Relaxed structures from a DFT study of gaseous La(OH)3; name: trihydroxolanthanum

They can include metastable forms and fragments. An ion may have rearranged or come apart. Learned potentials proposed many of the starting structures.

The neutral form of La(OH)3 (3 H, 1 La and 3 O atoms, singlet), relaxed in ωB97X-D3(BJ):
7
pbc="F F F"
La 0.165 -0.247 -0.136
O -0.636 0.625 -1.983
H -1.022 1.07 -2.734
O 1.889 0.72 0.816
H 2.581 1.204 1.26
O -1.177 -1.463 1.104
H -1.8 -1.909 1.672

The cation of La(OH)3 (3 H, 1 La and 3 O atoms, charge +1, doublet), relaxed in ωB97X-D3(BJ):
7
pbc="F F F"
La 0.283 -1.261 0.12
O 0.329 0.245 -1.566
H 0.243 1.114 -1.974
O 1.452 0.672 0.317
H 1.566 1.629 0.286
O -1.521 -1.271 1.181
H -2.352 -1.127 1.636

The anion of La(OH)3 (3 H, 1 La and 3 O atoms, charge -1, doublet), relaxed in ωB97X-D3(BJ):
7
pbc="F F F"
La 0.53 -0.243 -0.481
O -0.972 0.945 -1.614
H -1.623 1.47 -2.071
O 1.497 1.021 1.075
H 1.88 1.568 1.755
O -0.437 -2.013 0.458
H -0.875 -2.748 0.878
